Relaxed structures: Fm-3m CaO(100) on Fd-3m Si(111)

8 cells of CaO(100) on 7 of Si(111), with [01-1] along [1-21]; the film is strained by −0.9% and −1.9% in the plane and +0.9% along its normal. The learned potential PET-MAD placed the film on the substrate, for up to three pairs of terminations. DFT then relaxed up to 6 Å on each side of the interface, with the rest of the substrate held and the rest of the film rigid, and the same atoms of each slab alone.

The interface (64 Ca, 7 H, 64 O and 112 Si atoms), relaxed in r2SCAN+rVV10:
247
Lattice="0 6.6516 0 -13.441 -3.3258 0 0 0 57.6" pbc="T T F"
H -13.43 -3.32 7.024
H -11.509 0.006 7.024
H -7.669 0.006 7.024
H -3.829 0.006 7.024
H -9.589 3.332 7.024
H -5.749 3.332 7.024
H -1.909 3.332 7.024
Si -13.432 -3.322 8.518
Si -11.512 0.004 8.518
Si -7.672 0.004 8.518
Si -3.832 0.004 8.518
Si -9.592 3.33 8.518
Si -5.752 3.33 8.518
Si -1.911 3.33 8.518
Si -11.513 -2.215 9.274
Si -13.433 1.111 9.274
Si -9.593 1.111 9.274
Si -5.753 1.111 9.274
Si -1.913 1.111 9.274
Si -7.673 4.437 9.274
Si -3.833 4.437 9.274
Si -11.512 -2.214 11.623
Si -13.432 1.112 11.623
Si -9.591 1.112 11.623
Si -5.751 1.112 11.623
Si -1.911 1.112 11.623
Si -7.671 4.438 11.623
Si -3.831 4.438 11.623
Si -13.431 -1.106 12.403
Si -9.591 -1.106 12.403
Si -5.751 -1.106 12.403
Si -11.511 2.22 12.403
Si -7.671 2.22 12.403
Si -3.831 2.22 12.403
Si -1.911 5.546 12.403
Si -9.601 -1.109 14.75
Si -5.76 -1.109 14.75
Si -11.521 2.217 14.75
Si -7.681 2.217 14.75
Si -3.84 2.217 14.75
Si 0 2.217 14.75
Si -1.92 5.543 14.75
Si -11.521 0 15.534
Si -7.681 0 15.534
Si -3.84 0 15.534
Si 0 0 15.534
Si -9.601 3.326 15.534
Si -5.76 3.326 15.534
Si -1.92 3.326 15.534
Si -11.521 0 17.885
Si -7.681 0 17.885
Si -3.84 0 17.885
Si 0 0 17.885
Si -9.601 3.326 17.885
Si -5.76 3.326 17.885
Si -1.92 3.326 17.885
Si -11.521 -2.217 18.669
Si -9.601 1.109 18.669
Si -5.76 1.109 18.669
Si -1.92 1.109 18.669
Si -7.681 4.434 18.669
Si -3.84 4.434 18.669
Si 0 4.434 18.669
Si -11.521 -2.217 21.021
Si -9.601 1.109 21.021
Si -5.76 1.109 21.021
Si -1.92 1.109 21.021
Si -7.681 4.434 21.021
Si -3.84 4.434 21.021
Si 0 4.434 21.021
Si -9.601 -1.109 21.805
Si -5.76 -1.109 21.805
Si -11.521 2.217 21.805
Si -7.681 2.217 21.805
Si -3.84 2.217 21.805
Si 0 2.217 21.805
Si -1.92 5.543 21.805
Si -9.601 -1.109 24.156
Si -5.76 -1.109 24.156
Si -11.521 2.217 24.156
Si -7.681 2.217 24.156
Si -3.84 2.217 24.156
Si 0 2.217 24.156
Si -1.92 5.543 24.156
Si -11.521 0 24.94
Si -7.681 0 24.94
Si -3.84 0 24.94
Si 0 0 24.94
Si -9.601 3.326 24.94
Si -5.76 3.326 24.94
Si -1.92 3.326 24.94
Si -1.925 3.321 27.242
Si -11.477 0.021 27.288
Si -7.665 -0.009 27.326
Si -3.837 -0.016 27.302
Si -9.624 3.318 27.325
Si -5.812 3.35 27.287
Si -0.013 6.634 27.302
Si -11.554 -2.179 28.036
Si -13.438 1.057 28.009
Si -5.737 1.149 28.036
Si -1.925 1.138 28.032
Si -3.852 4.384 28.009
Si -9.546 1.106 28.155
Si -7.745 4.431 28.154
Si -3.843 4.453 30.325
Si -0.014 4.452 30.325
Si -11.627 -2.193 30.379
Si -5.67 1.134 30.379
Si -1.927 1.125 30.379
Si -9.56 1.186 30.559
Si -7.737 4.511 30.559
Si -5.727 -1.071 31.093
Si -11.572 2.254 31.094
Si -1.929 5.557 31.054
Si -9.816 -1.057 31.321
Si -7.483 2.269 31.32
Si -3.776 2.272 31.279
Si -0.082 2.271 31.28
O -3.693 2.275 33.046
O -0.169 2.275 33.047
O -10.183 -1.057 33.07
O -7.12 2.268 33.069
Ca -11.967 -2.843 33.523
Ca -5.337 0.483 33.523
Ca -1.931 0.481 33.5
Ca -11.976 0.773 33.521
Ca -5.328 4.099 33.521
Ca -1.931 4.09 33.516
Ca -8.659 0.62 33.688
Ca -8.645 3.945 33.687
O -3.649 5.612 33.943
O -0.214 5.613 33.943
O -7.088 -1.033 33.98
O -10.215 2.294 33.98
O -12 -2.639 36.092
O -11.999 0.559 36.083
O -8.654 0.624 36.13
O -5.305 0.687 36.092
O -1.932 0.678 36.079
Ca -3.615 2.285 36.148
Ca -0.248 2.285 36.148
O -8.65 3.95 36.13
O -5.305 3.885 36.083
O -1.932 3.895 36.073
Ca -3.611 5.614 36.123
Ca -0.253 5.614 36.123
Ca -10.327 -1.041 36.207
Ca -6.955 -1.039 36.155
Ca -10.35 2.287 36.155
Ca -6.978 2.285 36.207
Ca -12.013 -2.703 38.536
O -10.332 -1.04 38.536
O -6.972 -1.04 38.536
Ca -12.013 0.623 38.536
Ca -8.652 0.623 38.536
Ca -5.292 0.623 38.536
Ca -1.932 0.623 38.536
O -10.332 2.286 38.536
O -6.972 2.286 38.536
O -3.612 2.286 38.536
O -0.252 2.286 38.536
Ca -8.652 3.949 38.536
Ca -5.292 3.949 38.536
Ca -1.932 3.949 38.536
O -3.612 5.612 38.536
O -0.252 5.612 38.536
O -12.013 -2.703 40.955
Ca -10.332 -1.04 40.955
Ca -6.972 -1.04 40.955
O -12.013 0.623 40.955
O -8.652 0.623 40.955
O -5.292 0.623 40.955
O -1.932 0.623 40.955
Ca -10.332 2.286 40.955
Ca -6.972 2.286 40.955
Ca -3.612 2.286 40.955
Ca -0.252 2.286 40.955
O -8.652 3.949 40.955
O -5.292 3.949 40.955
O -1.932 3.949 40.955
Ca -3.612 5.612 40.955
Ca -0.252 5.612 40.955
Ca -12.013 -2.703 43.373
O -10.332 -1.04 43.373
O -6.972 -1.04 43.373
Ca -12.013 0.623 43.373
Ca -8.652 0.623 43.373
Ca -5.292 0.623 43.373
Ca -1.932 0.623 43.373
O -10.332 2.286 43.373
O -6.972 2.286 43.373
O -3.612 2.286 43.373
O -0.252 2.286 43.373
Ca -8.652 3.949 43.373
Ca -5.292 3.949 43.373
Ca -1.932 3.949 43.373
O -3.612 5.612 43.373
O -0.252 5.612 43.373
O -12.013 -2.703 45.792
Ca -10.332 -1.04 45.792
Ca -6.972 -1.04 45.792
O -12.013 0.623 45.792
O -8.652 0.623 45.792
O -5.292 0.623 45.792
O -1.932 0.623 45.792
Ca -10.332 2.286 45.792
Ca -6.972 2.286 45.792
Ca -3.612 2.286 45.792
Ca -0.252 2.286 45.792
O -8.652 3.949 45.792
O -5.292 3.949 45.792
O -1.932 3.949 45.792
Ca -3.612 5.612 45.792
Ca -0.252 5.612 45.792
Ca -12.012 -2.704 48.198
O -10.333 -1.04 48.186
O -6.973 -1.04 48.186
Ca -12.012 0.622 48.198
Ca -8.652 0.622 48.198
Ca -5.292 0.622 48.198
Ca -1.931 0.622 48.198
O -10.333 2.286 48.186
O -6.973 2.286 48.186
O -3.612 2.286 48.186
O -0.252 2.286 48.186
Ca -8.652 3.948 48.198
Ca -5.292 3.948 48.198
Ca -1.931 3.948 48.198
O -3.612 5.612 48.186
O -0.252 5.612 48.186
O -12.013 -2.705 50.549
O -12.013 0.621 50.549
O -8.653 0.62 50.549
O -5.292 0.621 50.549
O -1.932 0.621 50.549
O -8.653 3.946 50.549
O -5.292 3.946 50.549
O -1.932 3.946 50.549
Ca -10.331 -1.043 50.585
Ca -6.971 -1.043 50.585
Ca -10.331 2.283 50.585
Ca -6.971 2.283 50.585
Ca -3.611 2.283 50.585
Ca -0.251 2.283 50.585
Ca -3.611 5.609 50.585
Ca -0.251 5.609 50.585

The strained slab of Fm-3m CaO(100) alone (64 Ca and 64 O atoms), relaxed in r2SCAN+rVV10:
128
Lattice="0 6.6516 0 -13.441 -3.3258 0 0 0 30.24" pbc="T T F"
Ca -12.015 -2.704 6.71
O -10.335 -1.041 6.734
O -6.975 -1.041 6.734
Ca -12.015 0.622 6.71
Ca -8.655 0.622 6.71
Ca -5.294 0.622 6.71
Ca -1.934 0.622 6.71
O -10.335 2.285 6.734
O -6.975 2.285 6.734
O -3.614 2.285 6.734
O -0.254 2.285 6.734
Ca -8.655 3.948 6.71
Ca -5.294 3.948 6.71
Ca -1.934 3.948 6.71
O -3.614 5.611 6.734
O -0.254 5.611 6.734
O -12.015 -2.703 9.08
Ca -10.335 -1.041 9.09
Ca -6.975 -1.041 9.09
O -12.015 0.622 9.08
O -8.655 0.622 9.08
O -5.295 0.622 9.08
O -1.934 0.622 9.08
Ca -10.335 2.285 9.09
Ca -6.974 2.285 9.09
Ca -3.614 2.285 9.09
Ca -0.254 2.285 9.09
O -8.655 3.948 9.08
O -5.295 3.948 9.08
O -1.934 3.948 9.08
Ca -3.614 5.611 9.09
Ca -0.254 5.611 9.09
Ca -12.015 -2.703 11.493
O -10.335 -1.04 11.493
O -6.975 -1.04 11.493
Ca -12.015 0.623 11.493
Ca -8.655 0.623 11.493
Ca -5.295 0.623 11.493
Ca -1.934 0.623 11.493
O -10.335 2.286 11.493
O -6.975 2.286 11.493
O -3.614 2.286 11.493
O -0.254 2.286 11.493
Ca -8.655 3.949 11.493
Ca -5.295 3.949 11.493
Ca -1.934 3.949 11.493
O -3.614 5.612 11.493
O -0.254 5.612 11.493
O -12.015 -2.703 13.912
Ca -10.335 -1.04 13.912
Ca -6.975 -1.04 13.912
O -12.015 0.623 13.912
O -8.655 0.623 13.912
O -5.295 0.623 13.912
O -1.934 0.623 13.912
Ca -10.335 2.286 13.912
Ca -6.975 2.286 13.912
Ca -3.614 2.286 13.912
Ca -0.254 2.286 13.912
O -8.655 3.949 13.912
O -5.295 3.949 13.912
O -1.934 3.949 13.912
Ca -3.614 5.612 13.912
Ca -0.254 5.612 13.912
Ca -12.015 -2.703 16.33
O -10.335 -1.04 16.33
O -6.975 -1.04 16.33
Ca -12.015 0.623 16.33
Ca -8.655 0.623 16.33
Ca -5.295 0.623 16.33
Ca -1.934 0.623 16.33
O -10.335 2.286 16.33
O -6.975 2.286 16.33
O -3.614 2.286 16.33
O -0.254 2.286 16.33
Ca -8.655 3.949 16.33
Ca -5.295 3.949 16.33
Ca -1.934 3.949 16.33
O -3.614 5.612 16.33
O -0.254 5.612 16.33
O -12.015 -2.703 18.749
Ca -10.335 -1.04 18.749
Ca -6.975 -1.04 18.749
O -12.015 0.623 18.749
O -8.655 0.623 18.749
O -5.295 0.623 18.749
O -1.934 0.623 18.749
Ca -10.335 2.286 18.749
Ca -6.975 2.286 18.749
Ca -3.614 2.286 18.749
Ca -0.254 2.286 18.749
O -8.655 3.949 18.749
O -5.295 3.949 18.749
O -1.934 3.949 18.749
Ca -3.614 5.612 18.749
Ca -0.254 5.612 18.749
O -10.335 -1.04 21.142
O -6.975 -1.04 21.142
O -10.335 2.286 21.142
O -6.975 2.286 21.142
O -3.615 2.286 21.142
O -0.255 2.286 21.142
O -3.615 5.612 21.142
O -0.255 5.612 21.142
Ca -12.014 -2.704 21.155
Ca -12.014 0.622 21.155
Ca -8.654 0.622 21.155
Ca -5.294 0.622 21.155
Ca -1.934 0.622 21.155
Ca -8.654 3.948 21.155
Ca -5.294 3.948 21.155
Ca -1.934 3.948 21.155
O -12.015 -2.706 23.506
Ca -10.334 -1.043 23.542
Ca -6.973 -1.043 23.542
O -12.015 0.62 23.506
O -8.655 0.62 23.506
O -5.295 0.62 23.506
O -1.935 0.62 23.506
Ca -10.334 2.283 23.542
Ca -6.973 2.283 23.542
Ca -3.613 2.283 23.542
Ca -0.253 2.283 23.542
O -8.655 3.946 23.506
O -5.295 3.946 23.506
O -1.935 3.946 23.506
Ca -3.613 5.609 23.542
Ca -0.253 5.609 23.542
